Relaxed structures from a DFT study of interstitial S at the 1/2⟨110⟩ edge dislocation in Cu (Fm-3m)

They can include metastable forms and reference structures, such as a clean host or a free molecule. Learned potentials proposed many of the starting structures, and made any amorphous part.

The defect in the dipole's cell (Cu744S), relaxed in PBEsol with the first 510 atoms held:
745
Lattice="39.2928 0 0 0.0652 24.6673 2.1821 0 0 8.7284" pbc="T T T"
Cu 5.089 1.185 0.643
Cu 7.713 1.241 0.63
Cu 12.999 1.242 0.629
Cu 15.63 1.194 0.639
Cu 10.354 1.254 0.627
Cu 18.799 7.198 0.646
Cu 36.534 0.855 0.705
Cu 39.145 0.963 0.687
Cu 2.47 1.083 0.664
Cu 18.251 1.096 0.66
Cu 4.413 7.314 0.707
Cu 16.393 7.328 0.745
Cu 6.801 7.376 0.841
Cu 14.007 7.36 0.882
Cu 9.194 7.347 0.952
Cu 11.606 7.337 0.968
Cu 11.69 3.262 1.247
Cu 1.09 3.043 1.344
Cu 19.637 3.057 1.338
Cu 3.714 3.163 1.313
Cu 6.355 3.248 1.277
Cu 14.358 3.248 1.267
Cu 17.007 3.177 1.303
Cu 9.016 3.266 1.251
Cu 25.071 9.005 1.345
Cu 27.552 8.967 1.328
Cu 30.038 8.955 1.322
Cu 32.524 8.962 1.328
Cu 35.009 8.998 1.342
Cu 32.599 2.797 1.386
Cu 35.184 2.846 1.381
Cu 37.776 2.931 1.367
Cu 22.6 9.085 1.366
Cu 37.483 9.075 1.36
Cu 0.648 9.191 1.385
Cu 20.147 9.207 1.397
Cu 3.089 9.328 1.43
Cu 17.708 9.346 1.448
Cu 37.361 15.303 1.44
Cu 5.526 9.432 1.498
Cu 15.269 9.433 1.52
Cu 0.508 15.44 1.487
Cu 2.964 15.559 1.514
Cu 5.437 15.64 1.531
Cu 15.375 15.643 1.532
Cu 7.921 15.679 1.546
Cu 12.893 15.679 1.548
Cu 10.399 9.442 1.607
Cu 12.832 9.444 1.587
Cu 7.966 9.455 1.571
Cu 10.407 15.689 1.554
Cu 10.356 5.27 1.825
Cu 13.034 5.269 1.841
Cu 4.961 5.233 1.935
Cu 15.742 5.24 1.909
Cu 7.671 5.276 1.856
Cu 21.044 5.02 2.031
Cu 38.989 5.01 2.039
Cu 2.3 5.124 2.001
Cu 18.425 5.138 1.986
Cu 28.745 4.833 2.072
Cu 31.298 4.831 2.073
Cu 23.625 4.925 2.056
Cu 26.189 4.862 2.068
Cu 33.853 4.858 2.071
Cu 36.414 4.918 2.061
Cu 33.744 11.046 2.075
Cu 36.209 11.102 2.103
Cu 38.665 11.208 2.132
Cu 1.818 11.341 2.164
Cu 18.982 11.357 2.171
Cu 4.266 11.46 2.203
Cu 6.72 11.522 2.248
Cu 16.533 11.468 2.212
Cu 38.456 17.451 2.243
Cu 37.963 23.549 2.213
Cu 1.288 23.669 2.191
Cu 3.9 23.779 2.171
Cu 16.947 23.789 2.17
Cu 6.506 23.856 2.16
Cu 9.114 23.892 2.158
Cu 11.727 23.894 2.159
Cu 14.338 23.862 2.16
Cu 9.175 11.532 2.286
Cu 11.625 11.528 2.291
Cu 14.078 11.518 2.26
Cu 1.626 17.575 2.27
Cu 4.123 17.67 2.273
Cu 6.636 17.729 2.274
Cu 14.188 17.732 2.275
Cu 16.699 17.677 2.273
Cu 9.154 17.755 2.276
Cu 11.671 17.755 2.277
Cu 3.779 1.138 2.835
Cu 6.399 1.22 2.817
Cu 14.316 1.224 2.814
Cu 16.941 1.15 2.831
Cu 9.031 1.251 2.81
Cu 11.678 1.251 2.809
Cu 24.998 6.94 2.784
Cu 27.512 6.899 2.781
Cu 30.03 6.886 2.78
Cu 32.547 6.896 2.782
Cu 35.064 6.934 2.784
Cu 22.495 7.017 2.787
Cu 37.572 7.008 2.784
Cu 0.765 7.115 2.794
Cu 20.02 7.13 2.805
Cu 3.209 7.248 2.841
Cu 34.956 13.138 2.828
Cu 35.231 0.814 2.894
Cu 37.838 0.906 2.879
Cu 1.16 1.023 2.858
Cu 17.591 7.269 2.869
Cu 37.408 13.226 2.871
Cu 0.561 13.357 2.907
Cu 3.01 13.484 2.937
Cu 17.794 13.494 2.938
Cu 5.608 7.36 2.953
Cu 15.2 7.36 2.996
Cu 5.47 13.57 2.965
Cu 7.936 13.607 2.993
Cu 10.403 13.612 3.007
Cu 12.869 13.604 2.997
Cu 15.334 13.572 2.97
Cu 0.148 19.567 3.039
Cu 2.738 19.674 3.008
Cu 5.306 19.753 2.991
Cu 7.864 19.8 2.985
Cu 10.417 19.815 2.985
Cu 12.971 19.803 2.987
Cu 15.529 19.76 2.993
Cu 12.81 7.347 3.118
Cu 7.995 7.365 3.088
Cu 36.807 19.45 3.092
Cu 10.399 7.336 3.155
Cu 7.683 3.263 3.444
Cu 10.353 3.264 3.428
Cu 13.026 3.259 3.437
Cu 20.946 2.996 3.534
Cu 39.077 2.984 3.539
Cu 2.4 3.104 3.512
Cu 18.324 3.12 3.504
Cu 5.032 3.214 3.477
Cu 15.685 3.222 3.467
Cu 23.833 9.04 3.537
Cu 26.311 8.982 3.518
Cu 28.795 8.958 3.506
Cu 31.281 8.956 3.506
Cu 33.767 8.975 3.517
Cu 36.248 9.031 3.533
Cu 33.891 2.817 3.567
Cu 36.479 2.884 3.558
Cu 21.371 9.142 3.562
Cu 38.715 9.129 3.553
Cu 1.87 9.259 3.587
Cu 18.926 9.278 3.602
Cu 4.307 9.389 3.643
Cu 36.143 15.245 3.589
Cu 38.58 15.371 3.648
Cu 14.05 9.445 3.74
Cu 16.489 9.4 3.664
Cu 6.747 9.452 3.719
Cu 1.733 15.503 3.684
Cu 4.199 15.605 3.705
Cu 16.613 15.611 3.704
Cu 6.678 15.664 3.721
Cu 9.164 15.687 3.733
Cu 11.65 15.686 3.735
Cu 14.135 15.665 3.723
Cu 38.032 21.527 3.731
Cu 1.356 21.648 3.703
Cu 3.956 21.751 3.683
Cu 6.545 21.821 3.673
Cu 14.296 21.827 3.674
Cu 9.128 21.856 3.671
Cu 11.711 21.858 3.672
Cu 9.183 9.448 3.778
Cu 11.615 9.441 3.786
Cu 9.018 5.274 4.016
Cu 11.693 5.269 4.009
Cu 17.093 5.196 4.133
Cu 6.315 5.265 4.074
Cu 14.385 5.262 4.051
Cu 24.909 4.889 4.246
Cu 35.132 4.884 4.25
Cu 22.338 4.968 4.228
Cu 37.699 4.961 4.234
Cu 0.993 5.065 4.204
Cu 19.741 5.077 4.194
Cu 3.622 5.183 4.154
Cu 32.511 11.035 4.245
Cu 27.468 4.844 4.253
Cu 30.021 4.828 4.255
Cu 32.575 4.841 4.255
Cu 34.978 11.068 4.271
Cu 37.438 11.149 4.3
Cu 0.595 11.273 4.329
Cu 20.205 11.288 4.336
Cu 5.203 23.822 4.347
Cu 15.642 23.831 4.346
Cu 7.809 23.879 4.34
Cu 10.42 23.897 4.341
Cu 13.033 23.882 4.341
Cu 3.041 11.406 4.365
Cu 17.758 11.419 4.373
Cu 5.492 11.499 4.407
Cu 15.305 11.501 4.418
Cu 37.243 17.382 4.391
Cu 0.389 17.517 4.444
Cu 36.653 23.495 4.406
Cu 39.272 23.609 4.384
Cu 2.595 23.727 4.363
Cu 7.948 11.531 4.452
Cu 10.4 11.53 4.475
Cu 12.851 11.526 4.461
Cu 2.872 17.626 4.455
Cu 5.379 17.704 4.455
Cu 7.895 17.745 4.457
Cu 12.93 17.747 4.459
Cu 15.445 17.709 4.456
Cu 10.413 17.758 4.459
Cu 2.47 1.083 5.029
Cu 18.251 1.096 5.024
Cu 5.089 1.185 5.007
Cu 7.713 1.241 4.994
Cu 12.999 1.242 4.993
Cu 15.63 1.194 5.003
Cu 10.354 1.254 4.991
Cu 26.254 6.915 4.964
Cu 28.771 6.889 4.962
Cu 31.288 6.888 4.963
Cu 33.806 6.911 4.966
Cu 23.744 6.974 4.967
Cu 36.32 6.966 4.966
Cu 21.253 7.069 4.975
Cu 38.819 7.058 4.969
Cu 1.993 7.179 4.992
Cu 18.799 7.198 5.011
Cu 36.183 13.174 5.033
Cu 36.534 0.855 5.07
Cu 39.145 0.963 5.051
Cu 4.413 7.314 5.071
Cu 16.393 7.328 5.109
Cu 38.631 13.289 5.072
Cu 1.784 13.423 5.105
Cu 4.239 13.533 5.133
Cu 16.565 13.54 5.136
Cu 6.801 7.376 5.206
Cu 14.007 7.36 5.246
Cu 6.703 13.594 5.162
Cu 9.17 13.612 5.185
Cu 11.636 13.61 5.187
Cu 14.101 13.593 5.167
Cu 38.132 19.508 5.243
Cu 1.447 19.623 5.204
Cu 4.023 19.717 5.18
Cu 6.586 19.781 5.169
Cu 9.141 19.811 5.166
Cu 11.694 19.812 5.167
Cu 14.249 19.785 5.171
Cu 9.194 7.347 5.316
Cu 11.606 7.337 5.332
Cu 6.355 3.248 5.641
Cu 14.358 3.248 5.632
Cu 9.016 3.266 5.615
Cu 11.69 3.262 5.612
Cu 35.184 2.846 5.746
Cu 37.776 2.931 5.731
Cu 1.09 3.043 5.708
Cu 19.637 3.057 5.702
Cu 3.714 3.163 5.677
Cu 17.007 3.177 5.668
Cu 25.071 9.005 5.709
Cu 27.552 8.967 5.693
Cu 30.038 8.955 5.686
Cu 32.524 8.962 5.692
Cu 35.009 8.998 5.707
Cu 22.6 9.085 5.73
Cu 37.483 9.075 5.724
Cu 32.599 2.797 5.75
Cu 0.648 9.191 5.75
Cu 20.147 9.207 5.761
Cu 3.089 9.328 5.794
Cu 17.708 9.346 5.812
Cu 37.361 15.303 5.804
Cu 5.526 9.432 5.862
Cu 15.269 9.433 5.884
Cu 7.966 9.455 5.936
Cu 0.508 15.44 5.851
Cu 2.964 15.559 5.878
Cu 5.437 15.64 5.896
Cu 15.375 15.643 5.896
Cu 7.921 15.679 5.91
Cu 10.407 15.689 5.918
Cu 12.893 15.679 5.912
Cu 36.717 21.469 5.93
Cu 39.343 21.589 5.898
Cu 2.658 21.703 5.874
Cu 5.251 21.791 5.859
Cu 7.837 21.843 5.854
Cu 13.003 21.847 5.855
Cu 15.589 21.798 5.86
Cu 10.42 21.861 5.854
Cu 10.399 9.442 5.971
Cu 12.832 9.444 5.951
Cu 7.671 5.276 6.22
Cu 10.356 5.27 6.189
Cu 13.034 5.268 6.205
Cu 18.425 5.138 6.35
Cu 4.961 5.233 6.299
Cu 15.742 5.24 6.273
Cu 28.745 4.833 6.436
Cu 31.298 4.831 6.437
Cu 23.625 4.925 6.421
Cu 26.189 4.862 6.432
Cu 33.853 4.858 6.435
Cu 36.414 4.918 6.425
Cu 21.044 5.02 6.395
Cu 38.989 5.01 6.403
Cu 2.3 5.124 6.365
Cu 33.744 11.046 6.439
Cu 36.209 11.102 6.468
Cu 38.665 11.208 6.496
Cu 1.818 11.341 6.528
Cu 18.982 11.357 6.535
Cu 3.9 23.779 6.536
Cu 16.947 23.789 6.534
Cu 6.506 23.856 6.524
Cu 9.114 23.892 6.523
Cu 11.727 23.894 6.523
Cu 14.338 23.862 6.525
Cu 4.266 11.46 6.567
Cu 6.72 11.522 6.612
Cu 9.175 11.532 6.65
Cu 14.078 11.518 6.624
Cu 16.533 11.468 6.577
Cu 38.456 17.451 6.607
Cu 1.626 17.575 6.634
Cu 4.123 17.67 6.637
Cu 6.636 17.729 6.638
Cu 14.188 17.732 6.639
Cu 16.699 17.677 6.637
Cu 9.154 17.755 6.641
Cu 11.671 17.755 6.642
Cu 37.963 23.549 6.577
Cu 1.288 23.669 6.555
Cu 11.625 11.528 6.655
Cu 24.998 6.94 7.148
Cu 27.512 6.899 7.145
Cu 30.03 6.886 7.144
Cu 32.547 6.896 7.146
Cu 35.064 6.934 7.148
Cu 37.572 7.008 7.148
Cu 37.838 0.906 7.243
Cu 1.16 1.023 7.222
Cu 3.779 1.138 7.199
Cu 6.399 1.22 7.181
Cu 14.316 1.224 7.178
Cu 16.941 1.15 7.195
Cu 9.031 1.251 7.173
Cu 11.678 1.251 7.173
Cu 22.495 7.017 7.151
Cu 0.765 7.115 7.157
Cu 20.02 7.13 7.168
Cu 3.209 7.248 7.204
Cu 17.591 7.269 7.233
Cu 34.956 13.138 7.192
Cu 37.408 13.226 7.235
Cu 35.231 0.814 7.258
Cu 5.608 7.36 7.316
Cu 0.561 13.357 7.271
Cu 3.01 13.484 7.302
Cu 17.794 13.494 7.303
Cu 5.47 13.57 7.33
Cu 15.334 13.572 7.334
Cu 7.864 19.8 7.349
Cu 10.417 19.815 7.349
Cu 15.2 7.36 7.36
Cu 7.936 13.607 7.357
Cu 10.403 13.612 7.371
Cu 12.869 13.604 7.362
Cu 0.148 19.567 7.403
Cu 2.738 19.674 7.372
Cu 5.306 19.753 7.355
Cu 12.971 19.803 7.351
Cu 15.529 19.76 7.357
Cu 10.399 7.336 7.519
Cu 12.809 7.347 7.482
Cu 7.995 7.365 7.452
Cu 36.807 19.45 7.456
Cu 5.032 3.214 7.841
Cu 15.685 3.222 7.83
Cu 7.683 3.263 7.808
Cu 10.353 3.264 7.792
Cu 13.026 3.259 7.801
Cu 33.891 2.817 7.931
Cu 36.479 2.884 7.921
Cu 20.946 2.996 7.898
Cu 39.077 2.984 7.902
Cu 2.4 3.104 7.875
Cu 18.324 3.12 7.868
Cu 23.833 9.04 7.901
Cu 26.311 8.982 7.882
Cu 28.795 8.958 7.869
Cu 31.281 8.956 7.869
Cu 33.767 8.975 7.881
Cu 36.248 9.031 7.896
Cu 21.371 9.142 7.926
Cu 38.715 9.129 7.917
Cu 1.87 9.259 7.951
Cu 18.926 9.278 7.965
Cu 4.307 9.389 8.007
Cu 16.489 9.4 8.028
Cu 36.143 15.245 7.954
Cu 38.58 15.371 8.013
Cu 1.733 15.503 8.049
Cu 3.956 21.751 8.048
Cu 6.545 21.821 8.037
Cu 14.296 21.827 8.038
Cu 9.128 21.856 8.036
Cu 11.711 21.858 8.036
Cu 9.183 9.448 8.142
Cu 14.05 9.445 8.104
Cu 6.747 9.452 8.083
Cu 4.199 15.605 8.07
Cu 16.613 15.611 8.069
Cu 6.678 15.664 8.086
Cu 9.164 15.687 8.098
Cu 11.65 15.686 8.099
Cu 14.135 15.665 8.088
Cu 38.032 21.527 8.095
Cu 1.356 21.648 8.067
Cu 11.615 9.441 8.15
Cu 6.315 5.265 8.438
Cu 9.018 5.274 8.38
Cu 11.693 5.269 8.373
Cu 14.385 5.262 8.414
Cu 3.622 5.183 8.518
Cu 17.093 5.196 8.497
Cu 27.468 4.844 8.616
Cu 30.021 4.828 8.618
Cu 32.575 4.841 8.619
Cu 24.909 4.889 8.609
Cu 35.132 4.884 8.613
Cu 22.338 4.968 8.592
Cu 37.699 4.961 8.597
Cu 0.993 5.065 8.568
Cu 19.741 5.077 8.558
Cu 32.511 11.035 8.608
Cu 34.978 11.068 8.635
Cu 37.438 11.149 8.663
Cu 0.595 11.273 8.693
Cu 20.205 11.288 8.699
Cu 3.041 11.406 8.729
Cu 17.758 11.419 8.737
Cu 39.272 23.609 8.749
Cu 2.595 23.727 8.727
Cu 5.203 23.822 8.711
Cu 15.642 23.831 8.711
Cu 7.809 23.879 8.705
Cu 10.42 23.897 8.706
Cu 13.033 23.882 8.706
Cu 5.492 11.499 8.771
Cu 7.948 11.531 8.816
Cu 10.4 11.53 8.839
Cu 12.851 11.526 8.825
Cu 15.305 11.501 8.782
Cu 37.243 17.382 8.756
Cu 0.389 17.517 8.809
Cu 2.872 17.626 8.82
Cu 5.379 17.704 8.82
Cu 7.895 17.745 8.822
Cu 12.93 17.747 8.823
Cu 15.445 17.709 8.821
Cu 10.413 17.758 8.824
Cu 36.653 23.495 8.771
Cu 26.254 6.915 9.328
Cu 28.771 6.889 9.326
Cu 31.288 6.888 9.327
Cu 33.806 6.911 9.329
Cu 23.744 6.974 9.331
Cu 36.32 6.966 9.33
Cu 21.253 7.069 9.338
Cu 38.819 7.058 9.332
Cu 1.993 7.179 9.356
Cu 36.183 13.174 9.398
Cu 38.631 13.289 9.437
Cu 1.784 13.423 9.47
Cu 4.239 13.533 9.498
Cu 16.565 13.54 9.501
Cu 6.703 13.594 9.527
Cu 9.17 13.612 9.549
Cu 14.101 13.593 9.532
Cu 4.023 19.717 9.545
Cu 6.586 19.781 9.534
Cu 9.141 19.811 9.531
Cu 11.694 19.812 9.532
Cu 14.249 19.785 9.536
Cu 11.636 13.61 9.552
Cu 38.132 19.508 9.608
Cu 1.447 19.623 9.568
Cu 2.658 21.703 10.239
Cu 5.251 21.791 10.224
Cu 7.837 21.843 10.218
Cu 13.003 21.847 10.22
Cu 15.589 21.798 10.224
Cu 10.42 21.861 10.219
Cu 36.717 21.469 10.295
Cu 39.343 21.589 10.263
Cu 28.696 0.732 0.683
Cu 26.099 0.777 0.674
Cu 31.328 0.765 0.708
Cu 33.933 0.79 0.714
Cu 23.491 0.871 0.67
Cu 20.868 0.986 0.673
Cu 27.432 2.792 1.372
Cu 30.007 2.776 1.376
Cu 22.254 2.945 1.354
Cu 24.852 2.851 1.363
Cu 25.189 15.21 1.397
Cu 27.638 15.162 1.355
Cu 34.929 15.201 1.382
Cu 22.752 15.331 1.443
Cu 20.306 15.452 1.476
Cu 17.847 15.563 1.506
Cu 27.612 19.383 1.727
Cu 28.909 17.279 2.05
Cu 31.296 17.268 1.998
Cu 26.343 11.046 2.087
Cu 28.81 11.024 2.065
Cu 31.277 11.023 2.059
Cu 23.881 11.113 2.111
Cu 21.429 11.225 2.138
Cu 26.473 17.209 2.106
Cu 33.673 17.252 2.076
Cu 36.049 17.318 2.172
Cu 24.087 17.356 2.178
Cu 21.636 17.467 2.208
Cu 19.173 17.579 2.243
Cu 27.417 23.367 2.174
Cu 30.127 23.419 2.23
Cu 32.743 23.415 2.243
Cu 24.79 23.463 2.162
Cu 35.354 23.459 2.237
Cu 22.155 23.584 2.184
Cu 19.543 23.696 2.182
Cu 19.557 1.044 2.849
Cu 25.143 13.145 2.845
Cu 27.599 13.098 2.811
Cu 30.052 13.094 2.786
Cu 32.505 13.098 2.797
Cu 27.402 0.741 2.862
Cu 29.995 0.725 2.87
Cu 24.801 0.821 2.855
Cu 32.628 0.772 2.896
Cu 22.18 0.93 2.854
Cu 22.694 13.247 2.877
Cu 20.247 13.372 2.908
Cu 23.103 19.481 2.92
Cu 20.58 19.584 2.971
Cu 18.055 19.686 2.985
Cu 25.653 19.349 3.063
Cu 34.174 19.373 3.177
Cu 31.538 19.356 3.26
Cu 26.146 2.817 3.549
Cu 23.557 2.895 3.54
Cu 28.853 15.161 3.511
Cu 31.284 15.164 3.497
Cu 33.712 15.178 3.537
Cu 28.721 2.78 3.555
Cu 31.298 2.78 3.561
Cu 26.409 15.167 3.564
Cu 23.971 15.267 3.607
Cu 21.527 15.388 3.638
Cu 28.976 19.351 3.561
Cu 19.076 15.508 3.673
Cu 27.344 21.27 3.663
Cu 24.645 21.47 3.666
Cu 22.039 21.566 3.689
Cu 19.448 21.673 3.689
Cu 16.871 21.766 3.683
Cu 30.2 21.402 3.801
Cu 32.807 21.391 3.801
Cu 35.419 21.431 3.77
Cu 30.043 11.021 4.241
Cu 27.69 17.25 4.202
Cu 30.111 17.243 4.191
Cu 32.486 17.255 4.214
Cu 27.577 11.031 4.256
Cu 25.112 11.075 4.281
Cu 22.654 11.163 4.306
Cu 25.292 17.287 4.343
Cu 34.858 17.274 4.307
Cu 26.114 23.406 4.341
Cu 22.846 17.401 4.36
Cu 20.399 17.521 4.408
Cu 17.931 17.628 4.438
Cu 28.734 23.336 4.354
Cu 31.432 23.412 4.425
Cu 34.05 23.433 4.428
Cu 23.47 23.528 4.36
Cu 20.848 23.64 4.366
Cu 18.241 23.747 4.359
Cu 28.702 0.739 5.049
Cu 26.104 0.779 5.041
Cu 23.489 0.877 5.036
Cu 20.868 0.987 5.035
Cu 26.372 13.11 5.013
Cu 28.826 13.091 4.98
Cu 31.279 13.089 4.97
Cu 33.732 13.111 4.993
Cu 23.917 13.183 5.043
Cu 24.277 19.416 5.043
Cu 31.304 0.741 5.059
Cu 33.929 0.79 5.078
Cu 21.469 13.303 5.073
Cu 19.021 13.433 5.105
Cu 21.81 19.526 5.134
Cu 19.306 19.635 5.16
Cu 16.784 19.725 5.17
Cu 27.148 19.338 5.273
Cu 35.5 19.403 5.315
Cu 32.869 19.362 5.404
Cu 30.318 19.339 5.502
Cu 27.434 2.796 5.736
Cu 30.012 2.78 5.739
Cu 22.253 2.946 5.719
Cu 24.853 2.853 5.727
Cu 27.634 15.169 5.708
Cu 30.072 15.159 5.679
Cu 32.498 15.166 5.695
Cu 34.929 15.201 5.746
Cu 25.184 15.201 5.767
Cu 22.741 15.316 5.801
Cu 20.301 15.448 5.839
Cu 28.738 21.274 5.847
Cu 25.981 21.418 5.837
Cu 17.845 15.562 5.872
Cu 23.343 21.508 5.873
Cu 20.737 21.622 5.872
Cu 18.159 21.721 5.867
Cu 31.493 21.392 5.995
Cu 34.116 21.406 5.973
Cu 28.885 17.268 6.331
Cu 28.811 11.021 6.429
Cu 31.277 11.021 6.424
Cu 31.295 17.248 6.381
Cu 33.672 17.252 6.438
Cu 26.343 11.044 6.451
Cu 23.882 11.111 6.476
Cu 21.429 11.223 6.503
Cu 26.485 17.218 6.451
Cu 24.039 17.319 6.511
Cu 36.05 17.317 6.536
Cu 27.438 23.371 6.531
Cu 24.786 23.476 6.536
Cu 22.157 23.585 6.544
Cu 19.543 23.696 6.544
Cu 21.618 17.462 6.576
Cu 19.167 17.579 6.607
Cu 30.056 23.352 6.56
Cu 32.737 23.415 6.609
Cu 35.355 23.461 6.603
Cu 25.338 19.351 7.074
Cu 24.799 0.823 7.217
Cu 27.397 0.756 7.228
Cu 30.014 0.753 7.243
Cu 22.175 0.935 7.222
Cu 19.556 1.047 7.215
Cu 25.145 13.138 7.212
Cu 27.601 13.096 7.174
Cu 30.053 13.091 7.153
Cu 32.505 13.096 7.161
Cu 22.694 13.242 7.241
Cu 32.625 0.77 7.255
Cu 20.248 13.372 7.273
Cu 22.997 19.474 7.325
Cu 20.544 19.589 7.339
Cu 18.044 19.688 7.352
Cu 29.019 19.358 7.547
Cu 34.163 19.374 7.549
Cu 31.536 19.358 7.657
Cu 26.143 2.821 7.915
Cu 28.721 2.785 7.921
Cu 31.304 2.79 7.927
Cu 23.556 2.895 7.905
Cu 26.416 15.168 7.922
Cu 28.86 15.168 7.864
Cu 31.287 15.164 7.865
Cu 33.713 15.174 7.902
Cu 23.968 15.258 7.964
Cu 21.531 15.392 8.007
Cu 19.079 15.511 8.039
Cu 24.626 21.486 8.049
Cu 16.868 21.768 8.047
Cu 27.478 21.434 8.054
Cu 35.422 21.431 8.135
Cu 22.016 21.584 8.055
Cu 19.439 21.68 8.056
Cu 30.157 21.398 8.156
Cu 32.807 21.394 8.166
S 26.972 19.28 8.411
Cu 30.11 17.279 8.537
Cu 27.577 11.031 8.621
Cu 30.044 11.021 8.607
Cu 25.111 11.072 8.646
Cu 27.73 17.184 8.624
Cu 32.494 17.248 8.58
Cu 22.654 11.165 8.671
Cu 25.274 17.257 8.667
Cu 34.861 17.272 8.67
Cu 22.87 17.417 8.744
Cu 26.109 23.405 8.716
Cu 23.458 23.542 8.727
Cu 20.842 23.649 8.731
Cu 18.24 23.75 8.725
Cu 20.412 17.529 8.776
Cu 17.937 17.63 8.804
Cu 28.775 23.401 8.756
Cu 31.422 23.406 8.775
Cu 34.048 23.432 8.789
Cu 28.827 13.095 9.342
Cu 31.276 13.098 9.337
Cu 26.372 13.109 9.376
Cu 33.731 13.111 9.358
Cu 23.918 13.19 9.409
Cu 21.471 13.309 9.439
Cu 19.023 13.435 9.469
Cu 24.409 19.421 9.513
Cu 21.841 19.538 9.515
Cu 19.315 19.639 9.53
Cu 16.785 19.725 9.536
Cu 35.501 19.402 9.676
Cu 32.84 19.357 9.78
Cu 30.171 19.362 9.876
Cu 30.065 15.185 10.041
Cu 32.497 15.168 10.061
Cu 26.004 21.365 10.238
Cu 23.343 21.517 10.219
Cu 20.739 21.625 10.238
Cu 18.158 21.722 10.233
Cu 31.485 21.386 10.341
Cu 34.111 21.4 10.334
Cu 28.861 21.435 10.354
